Relaxed crystal structures

PdTiS2 (P4/mmm), relaxed in r2SCAN+rVV10:
{"group": "P4/mmm", "cell": {"a": 3.047, "c": 7.306}, "sites": [["Pd", "1a", 0, 0, 0], ["Ti", "1d", 0.5, 0.5, 0.5], ["S", "2g", 0, 0, 0.3112]]}

PdTiS2 (P-3m1), relaxed in r2SCAN+rVV10:
{"group": "P-3m1", "cell": {"a": 3.441, "c": 6.093}, "sites": [["Ti", "1a", 0, 0, 0], ["Pd", "1b", 0, 0, 0.5], ["S", "2d", "1/3", "2/3", 0.2347]]}

PdTiS2 (P21/m), relaxed in r2SCAN+rVV10:
{"group": "P2_1/m", "cell": {"a": 6.335, "b": 3.459, "c": 6.232, "beta": 87.69}, "sites": [["Ti", "2e", 0.759, 0.25, 0.0575], ["S", "2e", 0.0997, 0.25, 0.2041], ["S", "2e", 0.4523, 0.25, 0.7772], ["Pd", "2e", 0.1471, 0.25, 0.5853]]}

PdTiS2 (Pnma), relaxed in r2SCAN+rVV10:
{"group": "Pnma", "cell": {"a": 12.186, "b": 3.421, "c": 6.048}, "sites": [["Ti", "4c", 0.1175, 0.25, 0.9964], ["S", "4c", 0.7893, 0.25, 0.2291], ["S", "4c", 0.9579, 0.25, 0.763], ["Pd", "4c", 0.1234, 0.25, 0.5095]]}

PdTiS2 (C2/m), relaxed in r2SCAN+rVV10:
{"group": "C2/m", "cell": {"a": 120.024, "b": 3.429, "c": 5.92, "beta": 88.68}, "sites": [["Ti", "4i", 0.2505, 0, 0.2552], ["S", "4i", 0.2379, 0, 0.5886], ["S", "4i", 0.7384, 0, 0.0875], ["Pd", "4i", 0.2253, 0, 0.2588], ["S", "4i", 0.2128, 0, 0.9291], ["S", "4i", 0.7123, 0, 0.4302], ["Ti", "4i", 0.2001, 0, 0.2626], ["Ti", "4i", 0.7012, 0, 0.773], ["S", "4i", 0.189, 0, 0.6052], ["S", "4i", 0.6885, 0, 0.1064], ["Pd", "4i", 0.676, 0, 0.7766], ["S", "4i", 0.1629, 0, 0.9482], ["S", "4i", 0.6634, 0, 0.4471], ["Ti", "4i", 0.1518, 0, 0.2909], ["Ti", "4i", 0.6508, 0, 0.7806], ["S", "4i", 0.1392, 0, 0.6244], ["S", "4i", 0.6397, 0, 0.1232], ["Pd", "4i", 0.1266, 0, 0.2954], ["S", "4i", 0.114, 0, 0.9667], ["S", "4i", 0.6135, 0, 0.4679], ["Ti", "4i", 0.1014, 0, 0.3003], ["Ti", "4i", 0.6024, 0, 0.8101], ["S", "4i", 0.0903, 0, 0.643], ["S", "4i", 0.5898, 0, 0.1443], ["Pd", "4i", 0.5771, 0, 0.8168], ["S", "4i", 0.0642, 0, 0.9936], ["S", "4i", 0.5645, 0, 0.4821], ["Ti", "4i", 0.0524, 0, 0.3308], ["Ti", "4i", 0.5528, 0, 0.8212], ["S", "4i", 0.0411, 0, 0.6689], ["S", "4i", 0.5404, 0, 0.1563], ["Pd", "4i", 0.0266, 0, 0.2453], ["Pd", "4i", 0.0226, 0, 0.7336], ["Pd", "4i", 0.5123, 0, 0.007], ["Pd", "4i", 0.5121, 0, 0.4736], ["Pd", "4i", -0.0003, 0, 0.2474]]}

PdTiS2 (P21/m), relaxed in r2SCAN+rVV10:
{"group": "P2_1/m", "cell": {"a": 6.096, "b": 3.465, "c": 6.849, "beta": 74.17}, "sites": [["Ti", "2e", 0.2536, 0.25, 0.0208], ["S", "2e", 0.5374, 0.25, 0.2084], ["S", "2e", 0.9919, 0.25, 0.7906], ["Pd", "2e", 0.1831, 0.25, 0.4452]]}

PdTiS2 (R3m), relaxed in r2SCAN+rVV10:
{"group": "R3m", "cell": {"a": 3.439, "c": 19.896}, "sites": [["Pd", "3a", 0, 0, 0], ["Ti", "3a", 0, 0, 0.1428], ["S", "3a", 0, 0, 0.4061], ["S", "3a", 0, 0, 0.8817]]}

PdTiS2 (P-1), relaxed in r2SCAN+rVV10:
{"group": "P-1", "cell": {"a": 6.88, "b": 6.901, "c": 33.849, "alpha": 90.06, "beta": 86.64, "gamma": 120.21}, "sites": [["Ti", "2i", 0.0032, 0.2565, -0.0019], ["Ti", "2i", 0.5028, 0.2541, -0.0019], ["S", "2i", 0.1499, 0.5745, 0.0428], ["S", "2i", 0.6495, 0.5747, 0.0428], ["S", "2i", 0.1501, 0.0746, 0.0409], ["S", "2i", 0.6496, 0.0744, 0.0413], ["Pd", "2i", -0.027, 0.2336, 0.0874], ["Pd", "2i", 0.4598, 0.2334, 0.0874], ["S", "2i", 0.2822, 0.3925, 0.1344], ["S", "2i", 0.782, 0.3918, 0.1328], ["S", "2i", 0.283, 0.8915, 0.1321], ["S", "2i", 0.7812, 0.8917, 0.1321], ["Ti", "2i", -0.0737, 0.2108, 0.1765], ["Ti", "2i", 0.4314, 0.2106, 0.1765], ["Ti", "2i", -0.0673, 0.717, 0.1721], ["Ti", "2i", 0.4354, 0.7234, 0.1744], ["S", "2i", 0.0837, 0.5427, 0.2158], ["S", "2i", 0.5814, 0.5424, 0.2158], ["S", "2i", 0.0823, 0.0418, 0.2168], ["S", "2i", 0.5812, 0.0401, 0.2175], ["Pd", "2i", -0.1036, 0.6959, 0.261], ["S", "2i", 0.2103, 0.3514, 0.3044], ["S", "2i", 0.7098, 0.3484, 0.3046], ["S", "2i", 0.2134, 0.8506, 0.305], ["S", "2i", 0.7102, 0.8521, 0.3051], ["Ti", "2i", -0.1356, 0.1794, 0.3459], ["Ti", "2i", 0.3611, 0.1792, 0.345], ["Ti", "2i", -0.139, 0.6766, 0.3475], ["Ti", "2i", 0.3581, 0.6708, 0.3454], ["S", "2i", 0.015, 0.5047, 0.3891], ["S", "2i", 0.5077, 0.4981, 0.3881], ["S", "2i", 0.0113, 0.0024, 0.3876], ["S", "2i", 0.5089, 0.0022, 0.3869], ["Pd", "2i", 0.3988, 0.709, 0.4796], ["Pd", "2i", 0.856, 0.8701, 0.4503], ["Pd", "2i", 0.2611, 0.9989, 0.4784], ["Pd", "2i", 0.6714, 0.1247, 0.4462], ["Pd", "2i", 0.106, 0.2788, 0.4763], ["Pd", "2i", 0.5367, 0.4343, 0.4532], ["Pd", "2i", 0.9815, 0.5641, 0.456]]}

PdTi2S4 (C2/m), relaxed in r2SCAN+rVV10:
{"group": "I2/m", "cell": {"a": 5.923, "b": 3.432, "c": 11.84, "beta": 90.23}, "sites": [["Pd", "2a", 0, 0, 0], ["Ti", "4i", -0.0052, 0, 0.2553], ["S", "4i", 0.6661, 0, 0.1273], ["S", "4i", 0.3331, 0, 0.3677]]}

PdTiS2 (P-1), relaxed in r2SCAN+rVV10:
{"group": "P-1", "cell": {"a": 5.918, "b": 3.44, "c": 59.467, "alpha": 90.11, "beta": 89.39, "gamma": 90.07}, "sites": [["Ti", "2i", 0.2555, 0.2498, -0.0011], ["S", "2i", 0.5805, 0.2508, 0.0244], ["S", "2i", 0.0798, 0.7507, 0.0234], ["Pd", "2i", 0.2422, 0.2517, 0.0497], ["S", "2i", 0.9039, 0.2526, 0.075], ["S", "2i", 0.4046, 0.7527, 0.0761], ["Ti", "2i", 0.229, 0.2535, 0.1005], ["Ti", "2i", 0.74, 0.7531, 0.0984], ["S", "2i", 0.5642, 0.254, 0.1229], ["S", "2i", 0.065, 0.7541, 0.1239], ["Pd", "2i", 0.7266, 0.755, 0.1492], ["S", "2i", 0.8895, 0.2557, 0.1755], ["S", "2i", 0.3888, 0.7557, 0.1745], ["Ti", "2i", 0.2247, 0.2563, 0.1979], ["Ti", "2i", 0.714, 0.7567, 0.2], ["S", "2i", 0.55, 0.2572, 0.2234], ["S", "2i", 0.0492, 0.7571, 0.2224], ["Pd", "2i", 0.2128, 0.2581, 0.2487], ["S", "2i", 0.8754, 0.2591, 0.274], ["S", "2i", 0.3761, 0.759, 0.2751], ["Ti", "2i", 0.2003, 0.2601, 0.2994], ["Ti", "2i", 0.7111, 0.7597, 0.2974], ["S", "2i", 0.5358, 0.2607, 0.3219], ["S", "2i", 0.0369, 0.7604, 0.3229], ["Pd", "2i", 0.6994, 0.7612, 0.3483], ["S", "2i", 0.8676, 0.2591, 0.3745], ["S", "2i", 0.3673, 0.7553, 0.3739], ["Ti", "2i", 0.1976, 0.2463, 0.3972], ["Ti", "2i", 0.6933, 0.7735, 0.3987], ["S", "2i", 0.5277, 0.2672, 0.4223], ["S", "2i", 0.0333, 0.7493, 0.4215], ["Pd", "2i", 0.2533, 0.022, 0.4503], ["Pd", "2i", 0.7549, -0.0244, 0.4496], ["Pd", "2i", -0.0019, 0.5063, 0.4758], ["Pd", "2i", 0.5002, 0.4937, 0.4758], ["Pd", "2i", 0.2499, 0, 0.5]]}

PdTiS2 (C2/m), relaxed in r2SCAN+rVV10:
{"group": "C2/m", "cell": {"a": 38.954, "b": 3.437, "c": 5.937, "beta": 92.97}, "sites": [["Pd", "4i", 0.0225, 0, 0.1772], ["Pd", "4i", 0.1741, 0, 0.2242], ["Pd", "4i", 0.4767, 0, 0.3275], ["Ti", "4i", 0.0971, 0, 0.1973], ["Ti", "4i", 0.2516, 0, 0.2558], ["Ti", "4i", 0.4011, 0, 0.2964], ["S", "4i", 0.061, 0, 0.5237], ["S", "4i", 0.1346, 0, 0.8813], ["S", "4i", 0.2127, 0, 0.5704], ["S", "4i", 0.2858, 0, 0.9302], ["S", "4i", 0.3664, 0, 0.6192], ["S", "4i", 0.4401, 0, 0.9788]]}
